Relaxed structures: F-43m LiAlGe(110) on I-42d CuGaSe2(101)

4 cells of LiAlGe(110) on 3 of CuGaSe2(101), with [1-11] along [1-3-1]; the film is strained by +4.0% and −0.3% in the plane and −0.7% along its normal. The learned potential PET-MAD placed the film on the substrate, for up to three pairs of terminations. DFT then relaxed up to 6 Å on each side of the interface, with the rest of the substrate held and the rest of the film rigid, and the same atoms of each slab alone.

The interface (44 Al, 30 Cu, 30 Ga, 44 Ge, 44 Li and 60 Se atoms), relaxed in r2SCAN+rVV10:
252
Lattice="8.3915 6.1885 0 -8.3915 6.1885 0 0 0 60.48" pbc="T T F"
Se -6.977 5.305 6.928
Se -1.382 5.305 6.928
Se 4.212 5.305 6.928
Se 1.314 2.914 7.939
Se -1.483 9.103 7.939
Se 4.111 9.103 7.939
Ga -5.987 7.027 8.117
Ga -0.393 7.027 8.117
Ga 5.201 7.027 8.117
Ga -2.809 4.657 8.713
Ga 2.785 4.657 8.713
Ga -0.012 10.845 8.713
Se -4.11 6.612 9.492
Se 1.484 6.612 9.492
Se 7.079 6.612 9.492
Cu 0.112 2.336 9.933
Cu -2.685 8.524 9.933
Cu 2.91 8.524 9.933
Se -1.396 4.105 10.63
Se 4.198 4.105 10.63
Se 1.401 10.294 10.63
Cu -5.627 5.978 11.246
Cu -0.032 5.978 11.246
Cu 5.562 5.978 11.246
Se 1.394 1.666 11.864
Se -1.404 7.855 11.864
Se 4.191 7.855 11.864
Ga -2.797 3.527 12.505
Ga 2.797 3.527 12.505
Ga 0 9.715 12.505
Se -4.217 5.39 13.129
Se 1.377 5.39 13.129
Se 6.971 5.39 13.129
Ga 0 1.065 13.752
Ga -2.797 7.253 13.752
Ga 2.797 7.253 13.752
Se -1.399 2.938 14.395
Se -4.196 9.126 14.395
Se 1.399 9.126 14.395
Cu -5.594 4.791 15
Cu 0 4.791 15
Cu 5.594 4.791 15
Se -6.971 6.654 15.624
Se -1.377 6.654 15.624
Se 4.217 6.654 15.624
Cu -2.797 2.329 16.247
Cu 2.797 2.329 16.247
Cu 0 8.518 16.247
Se -4.196 4.183 16.852
Se 1.399 4.183 16.852
Se -1.399 10.371 16.852
Ga -2.797 6.055 17.495
Ga 2.797 6.055 17.495
Ga 0 12.244 17.495
Se -1.42 1.73 18.119
Se -4.217 7.919 18.119
Se 1.377 7.919 18.119
Ga 0 3.593 18.743
Ga -2.797 9.782 18.743
Ga 2.797 9.782 18.743
Se -6.993 5.466 19.386
Se -1.399 5.466 19.386
Se 4.196 5.466 19.386
Cu -5.594 7.32 19.99
Cu 0 7.32 19.99
Cu 5.594 7.32 19.99
Se 1.42 2.994 20.614
Se -1.377 9.183 20.614
Se 4.217 9.183 20.614
Cu -2.797 4.858 21.238
Cu 2.797 4.858 21.238
Cu 0 11.046 21.238
Se -4.196 6.711 21.842
Se 1.399 6.711 21.842
Se 6.993 6.711 21.842
Ga 0 2.396 22.485
Ga -2.797 8.584 22.485
Ga 2.797 8.584 22.485
Se -1.42 4.259 23.109
Se 4.174 4.259 23.109
Se 1.377 10.447 23.109
Ga -5.594 6.122 23.733
Ga 0 6.122 23.733
Ga 5.594 6.122 23.733
Se 1.399 1.806 24.376
Se -1.399 7.995 24.376
Se 4.196 7.995 24.376
Cu -2.797 3.66 24.98
Cu 2.797 3.66 24.98
Cu 0 9.848 24.98
Se -4.174 5.523 25.604
Se 1.42 5.523 25.604
Se 7.014 5.523 25.604
Cu 0.036 1.155 26.234
Cu 2.834 7.349 26.25
Cu -2.666 7.295 26.343
Se -1.303 3.068 26.737
Se -4.143 9.155 26.749
Se 1.384 9.181 26.795
Ga -5.631 4.884 27.407
Ga 5.582 4.866 27.453
Ga -0.002 4.973 27.486
Se -7.072 6.697 28.141
Se 4.219 6.775 28.127
Se -1.427 6.739 28.364
Ga 2.803 2.384 28.598
Ga -2.739 2.491 28.558
Ga 0.111 8.598 28.777
Se -4.128 4.36 29.189
Se 1.666 4.446 29.161
Se -1.417 10.461 29.373
Cu 0.32 12.047 30.183
Cu 3.4 5.922 30.258
Cu -2.837 6.081 30.428
Se -1.323 2.066 30.472
Se -4.452 8.033 30.621
Se 1.568 8.506 30.746
Cu 0.045 3.957 30.772
Cu 4.997 3.968 30.787
Cu -6.124 4.68 31.331
Li 4.131 8.908 31.307
Li -0.576 9.518 31.835
Li 2.518 3.834 32.063
Ge 4.526 5.658 32.361
Li -1.769 3.798 32.455
Ge -3.95 5.24 32.524
Ge 0.279 5.365 32.606
Al 2.255 6.849 32.578
Al -5.847 6.911 32.584
Al 6.668 6.931 32.574
Ge 0.393 11.819 32.564
Al -1.823 6.654 32.678
Ge -1.765 8.631 34.302
Al 4.533 3.98 34.404
Ge 2.502 2.431 34.479
Li 4.518 7.035 34.538
Ge 2.444 8.549 34.485
Al 0.424 10.117 34.466
Li 0.416 0.928 34.585
Ge -1.733 2.33 34.589
Al -3.818 3.805 34.597
Al 0.354 3.864 34.597
Li -3.851 6.998 34.57
Li 0.319 7.023 34.594
Li -1.74 10.052 36.529
Li -1.728 3.91 36.632
Li 2.491 3.909 36.602
Ge -3.835 5.428 36.614
Ge 0.37 5.434 36.638
Ge 4.567 5.432 36.584
Al -5.914 6.987 36.588
Al -1.736 6.971 36.57
Al 2.462 6.981 36.591
Al 6.653 6.95 36.618
Li 2.445 10.072 36.596
Ge 0.363 11.618 36.589
Li 0.366 0.794 38.687
Ge -1.732 2.341 38.687
Ge 2.464 2.341 38.687
Al -3.83 3.888 38.687
Al 0.366 3.888 38.687
Al 4.562 3.888 38.687
Li -3.83 6.982 38.687
Li 0.366 6.982 38.687
Li 4.562 6.982 38.687
Ge -1.732 8.53 38.687
Ge 2.464 8.53 38.687
Al 0.366 10.077 38.687
Li -1.732 3.888 40.777
Li 2.464 3.888 40.777
Ge -3.83 5.435 40.777
Ge 0.366 5.435 40.777
Ge 4.562 5.435 40.777
Al -5.928 6.982 40.777
Al -1.732 6.982 40.777
Al 2.464 6.982 40.777
Al 6.66 6.982 40.777
Li -1.732 10.077 40.777
Li 2.464 10.077 40.777
Ge 0.366 11.624 40.777
Li 0.366 0.794 42.867
Ge -1.732 2.341 42.867
Ge 2.464 2.341 42.867
Al -3.83 3.888 42.867
Al 0.366 3.888 42.867
Al 4.562 3.888 42.867
Li -3.83 6.982 42.867
Li 0.366 6.982 42.867
Li 4.562 6.982 42.867
Ge -1.732 8.53 42.867
Ge 2.464 8.53 42.867
Al 0.366 10.077 42.867
Li -1.732 3.888 44.958
Li 2.464 3.888 44.958
Ge -3.83 5.435 44.958
Ge 0.366 5.435 44.958
Ge 4.562 5.435 44.958
Al -5.928 6.982 44.958
Al -1.732 6.982 44.958
Al 2.464 6.982 44.958
Al 6.66 6.982 44.958
Li -1.732 10.077 44.958
Li 2.464 10.077 44.958
Ge 0.366 11.624 44.958
Li 0.366 0.794 47.048
Ge -1.732 2.341 47.048
Ge 2.464 2.341 47.048
Al -3.83 3.888 47.048
Al 0.366 3.888 47.048
Al 4.562 3.888 47.048
Li -3.83 6.982 47.048
Li 0.366 6.982 47.048
Li 4.562 6.982 47.048
Ge -1.732 8.53 47.048
Ge 2.464 8.53 47.048
Al 0.366 10.077 47.048
Li -1.731 3.881 49.133
Li 2.465 3.881 49.133
Ge -3.829 5.422 49.114
Ge 0.367 5.422 49.114
Ge 4.563 5.422 49.114
Al -5.927 6.967 49.143
Al -1.731 6.967 49.143
Al 2.465 6.967 49.143
Al 6.661 6.967 49.143
Li -1.731 10.069 49.133
Li 2.465 10.069 49.133
Ge 0.367 11.61 49.114
Li 0.367 0.844 51.162
Li -3.829 7.032 51.162
Li 0.367 7.032 51.162
Li 4.562 7.032 51.162
Ge -1.731 2.398 51.255
Ge 2.465 2.398 51.255
Al -3.829 3.948 51.278
Al 0.367 3.948 51.278
Al 4.563 3.948 51.278
Ge -1.731 8.586 51.255
Ge 2.465 8.586 51.255
Al 0.367 10.136 51.278
Al -5.927 6.603 52.848
Al -1.732 6.603 52.848
Al 2.464 6.603 52.848
Al 6.66 6.603 52.848
Ge -3.829 5.419 53.369
Ge 0.367 5.419 53.369
Ge 4.562 5.419 53.369
Ge 0.367 11.608 53.369
Li -1.732 3.801 53.6
Li 2.464 3.801 53.6
Li -1.732 9.99 53.6
Li 2.464 9.99 53.6

The strained slab of F-43m LiAlGe(110) alone (44 Al, 44 Ge and 44 Li atoms), relaxed in r2SCAN+rVV10:
132
Lattice="8.3915 6.1885 0 -8.3915 6.1885 0 0 0 34.56" pbc="T T F"
Li -1.73 3.816 6.534
Li 2.466 3.816 6.536
Li -1.73 10.005 6.534
Li 2.466 10.004 6.535
Ge -3.828 5.417 6.771
Ge 0.368 5.416 6.77
Ge 4.564 5.417 6.771
Ge 0.368 11.605 6.771
Al -5.926 6.621 7.285
Al -1.73 6.621 7.286
Al 2.466 6.621 7.285
Al 6.662 6.621 7.286
Ge -1.73 2.404 8.878
Ge 2.466 2.404 8.878
Al -3.828 3.941 8.88
Al 0.368 3.941 8.88
Al 4.564 3.941 8.88
Ge -1.73 8.592 8.878
Ge 2.466 8.592 8.878
Al 0.368 10.129 8.88
Li 0.368 0.865 9.004
Li -3.828 7.054 9.003
Li 0.368 7.053 9.004
Li 4.564 7.053 9.004
Li -1.73 3.887 11.008
Li 2.466 3.887 11.008
Ge -3.828 5.426 11.024
Ge 0.368 5.426 11.024
Ge 4.564 5.426 11.024
Al -5.926 6.967 11.016
Al -1.73 6.968 11.016
Al 2.466 6.967 11.017
Al 6.662 6.968 11.016
Li -1.73 10.075 11.008
Li 2.466 10.076 11.008
Ge 0.368 11.614 11.024
Li 0.368 0.798 13.103
Ge -1.73 2.345 13.103
Ge 2.466 2.345 13.103
Al -3.828 3.892 13.103
Al 0.368 3.893 13.103
Al 4.563 3.893 13.103
Li -3.828 6.987 13.103
Li 0.368 6.987 13.103
Li 4.563 6.987 13.103
Ge -1.73 8.534 13.103
Ge 2.466 8.534 13.103
Al 0.368 10.081 13.103
Li -1.73 3.893 15.194
Li 2.466 3.893 15.194
Ge -3.828 5.44 15.194
Ge 0.368 5.44 15.194
Ge 4.563 5.44 15.194
Al -5.926 6.987 15.194
Al -1.73 6.987 15.194
Al 2.466 6.987 15.194
Al 6.661 6.987 15.194
Li -1.73 10.081 15.194
Li 2.465 10.081 15.194
Ge 0.368 11.628 15.194
Li 0.368 0.798 17.284
Ge -1.73 2.345 17.284
Ge 2.466 2.345 17.284
Al -3.828 3.892 17.284
Al 0.368 3.893 17.284
Al 4.563 3.893 17.284
Li -3.828 6.987 17.284
Li 0.368 6.987 17.284
Li 4.563 6.987 17.284
Ge -1.73 8.534 17.284
Ge 2.466 8.534 17.284
Al 0.368 10.081 17.284
Li -1.73 3.893 19.374
Li 2.466 3.893 19.374
Ge -3.828 5.44 19.374
Ge 0.368 5.44 19.374
Ge 4.563 5.44 19.374
Al -5.926 6.987 19.374
Al -1.73 6.987 19.374
Al 2.466 6.987 19.374
Al 6.661 6.987 19.374
Li -1.73 10.081 19.374
Li 2.465 10.081 19.374
Ge 0.368 11.628 19.374
Li 0.368 0.798 21.464
Ge -1.73 2.345 21.464
Ge 2.466 2.345 21.464
Al -3.828 3.892 21.464
Al 0.368 3.893 21.464
Al 4.563 3.893 21.464
Li -3.828 6.987 21.464
Li 0.368 6.987 21.464
Li 4.563 6.987 21.464
Ge -1.73 8.534 21.464
Ge 2.466 8.534 21.464
Al 0.368 10.081 21.464
Li -1.73 3.885 23.549
Li 2.466 3.885 23.549
Ge -3.827 5.426 23.531
Ge 0.368 5.426 23.531
Ge 4.564 5.426 23.531
Li -1.73 10.074 23.549
Li 2.466 10.074 23.549
Ge 0.368 11.614 23.531
Al -5.925 6.971 23.559
Al -1.729 6.971 23.559
Al 2.466 6.971 23.559
Al 6.662 6.971 23.559
Li 0.368 0.848 25.578
Li -3.828 7.036 25.578
Li 0.368 7.036 25.578
Li 4.564 7.036 25.578
Ge -1.729 2.402 25.672
Ge 2.466 2.402 25.672
Al -3.827 3.952 25.694
Al 0.369 3.952 25.694
Al 4.564 3.952 25.694
Ge -1.729 8.591 25.672
Ge 2.466 8.591 25.672
Al 0.369 10.14 25.694
Al -5.926 6.608 27.264
Al -1.73 6.608 27.264
Al 2.466 6.608 27.264
Al 6.661 6.608 27.264
Ge -3.828 5.423 27.785
Ge 0.368 5.423 27.785
Ge 4.564 5.423 27.785
Ge 0.368 11.612 27.785
Li -1.73 3.806 28.016
Li 2.466 3.806 28.016
Li -1.73 9.994 28.016
Li 2.466 9.994 28.016

The interface (44 Al, 30 Cu, 30 Ga, 44 Ge, 44 Li and 60 Se atoms), relaxed in r2SCAN+rVV10:
252
Lattice="8.3915 6.1885 0 -8.3915 6.1885 0 0 0 60.48" pbc="T T F"
Se -1.78 1.667 6.801
Se -4.577 7.855 6.801
Se 1.018 7.855 6.801
Cu -0.081 0.382 7.492
Cu -2.878 6.571 7.492
Cu 2.717 6.571 7.492
Cu -0.322 2.949 8.087
Cu -3.119 9.137 8.087
Cu 2.475 9.137 8.087
Se -6.889 5.226 8.384
Se -1.294 5.226 8.384
Se 4.3 5.226 8.384
Ga -5.51 7.199 8.893
Ga 0.085 7.199 8.893
Ga 5.679 7.199 8.893
Se 1.42 2.841 9.638
Se -1.377 9.029 9.638
Se 4.217 9.029 9.638
Ga -2.793 4.752 10.235
Ga 2.802 4.752 10.235
Ga 0.004 10.941 10.235
Se -4.199 6.607 10.873
Se 1.395 6.607 10.873
Se 6.989 6.607 10.873
Cu -0.005 2.265 11.476
Cu -2.803 8.454 11.476
Cu 2.792 8.454 11.476
Se -1.377 4.126 12.1
Se 4.217 4.126 12.1
Se 1.42 10.314 12.1
Cu -5.594 5.989 12.724
Cu 0 5.989 12.724
Cu 5.594 5.989 12.724
Se 1.399 1.654 13.328
Se -1.399 7.842 13.328
Se 4.196 7.842 13.328
Ga -2.797 3.527 13.971
Ga 2.797 3.527 13.971
Ga 0 9.715 13.971
Se -4.217 5.39 14.595
Se 1.377 5.39 14.595
Se 6.971 5.39 14.595
Ga 0 1.065 15.219
Ga -2.797 7.253 15.219
Ga 2.797 7.253 15.219
Se -1.399 2.938 15.862
Se -4.196 9.126 15.862
Se 1.399 9.126 15.862
Cu -5.594 4.791 16.466
Cu 0 4.791 16.466
Cu 5.594 4.791 16.466
Se -6.971 6.654 17.09
Se -1.377 6.654 17.09
Se 4.217 6.654 17.09
Cu -2.797 2.329 17.714
Cu 2.797 2.329 17.714
Cu 0 8.518 17.714
Se -4.196 4.183 18.319
Se 1.399 4.183 18.319
Se -1.399 10.371 18.319
Ga -2.797 6.055 18.962
Ga 2.797 6.055 18.962
Ga 0 12.244 18.962
Se -1.42 1.73 19.585
Se -4.217 7.919 19.585
Se 1.377 7.919 19.585
Ga 0 3.593 20.209
Ga -2.797 9.782 20.209
Ga 2.797 9.782 20.209
Se -6.993 5.466 20.852
Se -1.399 5.466 20.852
Se 4.196 5.466 20.852
Cu -5.594 7.32 21.457
Cu 0 7.32 21.457
Cu 5.594 7.32 21.457
Se 1.42 2.994 22.08
Se -1.377 9.183 22.08
Se 4.217 9.183 22.08
Cu -2.797 4.858 22.704
Cu 2.797 4.858 22.704
Cu 0 11.046 22.704
Se -4.196 6.711 23.309
Se 1.399 6.711 23.309
Se 6.993 6.711 23.309
Ga 0 2.396 23.952
Ga -2.797 8.584 23.952
Ga 2.797 8.584 23.952
Se -1.42 4.259 24.576
Se 4.174 4.259 24.576
Se 1.377 10.447 24.576
Ga -5.594 6.122 25.199
Ga 0 6.122 25.199
Ga 5.594 6.122 25.199
Se 1.418 1.806 25.82
Se -1.379 8.008 25.826
Se 4.177 7.991 25.866
Cu -2.807 3.651 26.44
Cu 2.759 3.692 26.429
Cu 0.101 9.79 26.526
Se 7.04 5.48 27.021
Se 1.455 5.597 27.046
Se -4.214 5.481 27.079
Cu -2.844 7.372 27.588
Cu 0.072 1.103 27.66
Cu 2.777 7.484 27.781
Se -1.251 3.032 28.152
Se -4.226 9.221 28.243
Se 1.311 9.226 28.535
Ga -0.054 5.006 28.841
Ga 5.448 5.028 28.773
Ga -5.596 4.876 29.011
Se -1.491 6.824 29.46
Se -7.027 6.733 29.582
Se 4.273 6.921 29.6
Ga -2.34 2.355 30.185
Ga 2.886 2.354 30.21
Se 1.604 4.574 30.55
Ga -0.212 8.631 30.467
Se -3.717 4.468 30.567
Se -1.668 10.688 30.759
Li -8.227 6.133 31.763
Li -2.846 6.579 31.755
Li 4.969 6.489 32.117
Li 1.211 6.476 32.313
Ge -1.181 2.17 32.438
Al 1.05 3.404 32.646
Ge -5.073 8.326 32.579
Ge 3.091 8.165 32.694
Al -2.95 9.668 32.725
Al -3.364 3.461 32.822
Ge -0.934 8.184 32.877
Al 1.138 9.438 33.133
Al -5.172 6.688 34.521
Al 7.273 6.741 34.514
Ge 1.066 11.508 34.48
Li -1.097 3.626 34.596
Li 3.185 3.676 34.625
Ge 1.065 5.055 34.642
Ge -3.15 5.166 34.645
Ge 5.255 5.196 34.602
Al -0.994 6.508 34.7
Al 3.113 6.664 34.669
Li 3.177 9.845 34.805
Li -1.018 9.976 34.774
Ge -1.04 2.032 36.668
Al 1.063 3.543 36.701
Al -3.13 3.568 36.717
Li -7.331 6.686 36.669
Li -3.159 6.687 36.71
Li 1.068 6.654 36.716
Li 5.269 6.684 36.707
Ge -5.227 8.217 36.663
Ge -1.037 8.205 36.681
Al -3.142 9.761 36.689
Al 1.061 9.753 36.691
Ge 3.156 8.195 36.75
Li -1.037 3.571 38.786
Li 3.159 3.571 38.786
Ge -3.135 5.118 38.786
Ge 1.061 5.118 38.786
Ge 5.256 5.118 38.786
Al -5.233 6.665 38.786
Al -1.037 6.665 38.786
Al 3.159 6.665 38.786
Al 7.354 6.665 38.786
Li -1.037 9.759 38.786
Li 3.159 9.759 38.786
Ge 1.061 11.306 38.786
Ge -1.037 2.024 40.876
Al -3.135 3.571 40.876
Al 1.061 3.571 40.876
Li -7.331 6.665 40.876
Li -3.135 6.665 40.876
Li 1.061 6.665 40.876
Li 5.256 6.665 40.876
Ge -5.233 8.212 40.876
Ge -1.037 8.212 40.876
Ge 3.159 8.212 40.876
Al -3.135 9.759 40.876
Al 1.061 9.759 40.876
Li -1.037 3.571 42.966
Li 3.159 3.571 42.966
Ge -3.135 5.118 42.966
Ge 1.061 5.118 42.966
Ge 5.256 5.118 42.966
Al -5.233 6.665 42.966
Al -1.037 6.665 42.966
Al 3.159 6.665 42.966
Al 7.354 6.665 42.966
Li -1.037 9.759 42.966
Li 3.159 9.759 42.966
Ge 1.061 11.306 42.966
Ge -1.037 2.024 45.057
Al -3.135 3.571 45.057
Al 1.061 3.571 45.057
Li -7.331 6.665 45.057
Li -3.135 6.665 45.057
Li 1.061 6.665 45.057
Li 5.256 6.665 45.057
Ge -5.233 8.212 45.057
Ge -1.037 8.212 45.057
Ge 3.159 8.212 45.057
Al -3.135 9.759 45.057
Al 1.061 9.759 45.057
Li -1.037 3.571 47.147
Li 3.159 3.571 47.147
Ge -3.135 5.118 47.147
Ge 1.061 5.118 47.147
Ge 5.256 5.118 47.147
Al -5.233 6.665 47.147
Al -1.037 6.665 47.147
Al 3.159 6.665 47.147
Al 7.354 6.665 47.147
Li -1.037 9.759 47.147
Li 3.159 9.759 47.147
Ge 1.061 11.306 47.147
Ge -1.036 2.01 49.213
Al -3.134 3.556 49.242
Al 1.062 3.556 49.242
Li -7.33 6.658 49.231
Li -3.134 6.658 49.231
Li 1.061 6.658 49.231
Li 5.257 6.658 49.231
Ge -5.232 8.198 49.213
Ge -1.036 8.198 49.213
Ge 3.159 8.198 49.213
Al -3.134 9.744 49.242
Al 1.062 9.744 49.242
Li -1.037 3.62 51.261
Li 3.159 3.62 51.261
Li -1.036 9.809 51.261
Li 3.159 9.809 51.261
Ge -3.134 5.175 51.354
Ge 1.062 5.175 51.354
Ge 5.258 5.175 51.354
Al -5.232 6.725 51.377
Al -1.036 6.725 51.377
Al 3.16 6.725 51.377
Al 7.356 6.725 51.377
Ge 1.062 11.363 51.354
Al -3.135 3.192 52.947
Al 1.061 3.192 52.947
Al -3.135 9.38 52.947
Al 1.061 9.38 52.947
Ge -1.036 2.008 53.468
Ge -5.232 8.196 53.468
Ge -1.036 8.196 53.468
Ge 3.159 8.196 53.468
Li -7.33 6.578 53.699
Li -3.135 6.578 53.699
Li 1.061 6.578 53.699
Li 5.257 6.578 53.699
